Relaxed structures: P4/nmm SmSF(001) on P4/nmm WO3(001)

2 cells of SmSF(001) on 1 of WO3(001), with [1-10] along [100]; the film is strained by −3.0% and −3.0% in the plane and +3.3% along its normal. The learned potential PET-MAD placed the film on the substrate, for up to three pairs of terminations. DFT then relaxed up to 6 Å on each side of the interface, with the rest of the substrate held and the rest of the film rigid, and the same atoms of each slab alone.

The interface (12 F, 36 O, 12 S, 12 Sm and 12 W atoms), relaxed in r2SCAN+rVV10:
84
Lattice="5.3025 0 0 0 5.3025 0 0 0 57.6" pbc="T T F"
O 0 2.65 6.581
W 0.006 2.653 8.266
O 1.351 1.299 8.541
O 3.949 1.298 8.543
O 1.346 4.006 8.531
O 3.942 3.998 8.531
W 2.656 0.001 8.957
O 5.3 2.655 10.589
O 2.653 5.3 10.675
W 0 2.651 12.344
O 1.326 1.326 12.6
O 3.977 1.326 12.6
O 1.326 3.977 12.6
O 3.977 3.977 12.6
W 2.651 0 12.857
O 0 2.651 14.511
O 2.651 0 14.61
W 0 2.651 16.264
O 1.326 1.326 16.521
O 3.977 1.326 16.521
O 1.326 3.977 16.521
O 3.977 3.977 16.521
W 2.651 0 16.777
O 0 2.651 18.431
O 2.651 0 18.53
W 0 2.651 20.184
O 1.326 1.326 20.441
O 3.977 1.326 20.441
O 1.326 3.977 20.441
O 3.977 3.977 20.441
W 2.651 0 20.697
O 0 2.651 22.352
O 2.651 0 22.451
W 0 2.651 24.105
O 1.326 1.326 24.361
O 3.977 1.326 24.361
O 1.326 3.977 24.361
O 3.977 3.977 24.361
W 2.651 0 24.643
O 0.001 2.651 26.285
O 2.651 0.001 26.391
W 5.302 2.651 28.01
O 1.302 1.351 28.408
O 3.994 1.356 28.407
O 1.306 3.952 28.41
O 4.001 3.958 28.409
W 2.651 0 28.661
O 2.651 0.004 30.364
S 0.002 0.001 31.866
S 2.653 2.652 31.866
Sm 2.653 0.001 32.811
Sm 0.002 2.652 32.906
F 1.329 1.325 34.454
F 3.977 1.325 34.454
F 1.328 3.979 34.454
F 3.978 3.979 34.454
Sm 0.002 0.001 36.039
Sm 2.653 2.652 36.037
S 2.653 0.001 36.955
S 0.002 2.652 36.955
S 2.653 2.651 39.03
S 0.001 5.302 39.03
Sm 0.002 2.65 39.946
Sm 2.653 5.301 39.946
F 1.327 1.324 41.535
F 3.978 1.324 41.534
F 1.327 3.975 41.534
F 3.978 3.975 41.535
Sm 0.002 0 43.123
Sm 2.653 2.651 43.123
S 2.653 0.001 44.038
S 0.002 2.652 44.038
S 2.653 2.651 46.113
S 0.001 5.302 46.113
Sm 0.001 2.65 46.961
Sm 2.652 5.301 46.961
F 1.331 1.326 48.522
F 3.984 1.328 48.521
F 1.333 3.979 48.521
F 3.982 3.977 48.522
Sm 0.008 0.003 50.063
Sm 2.659 2.654 50.063
S 2.659 0.005 51.042
S 0.008 2.656 51.042

The strained slab of P4/nmm SmSF(001) alone (12 F, 12 S and 12 Sm atoms), relaxed in r2SCAN+rVV10:
36
Lattice="5.3025 0 0 0 5.3025 0 0 0 33.6" pbc="T T F"
S 2.652 2.649 7.13
S 0.001 5.301 7.13
Sm 0.001 2.649 8.138
Sm 2.652 5.301 8.138
F 1.326 1.324 9.724
F 3.978 1.323 9.724
F 1.327 3.974 9.724
F 3.977 3.975 9.724
Sm 2.652 2.649 11.316
Sm 0.001 5.3 11.316
S 0.001 2.649 12.222
S 2.652 5.3 12.222
S 2.652 2.647 14.298
S 0.001 5.298 14.298
Sm 0.001 2.646 15.213
Sm 2.652 5.297 15.213
F 1.326 1.321 16.803
F 3.977 1.321 16.801
F 1.326 3.972 16.801
F 3.977 3.972 16.803
Sm 2.652 2.648 18.39
Sm 0.001 5.299 18.39
S 0.001 2.649 19.305
S 2.652 5.3 19.305
S 2.652 2.647 21.381
S 0.001 5.298 21.381
Sm 0 2.646 22.229
Sm 2.651 5.298 22.229
F 1.33 1.323 23.79
F 3.984 1.325 23.789
F 1.332 3.976 23.789
F 3.981 3.974 23.79
Sm 2.658 2.651 25.33
Sm 0.007 5.302 25.33
S 2.659 0.001 26.309
S 0.008 2.653 26.309
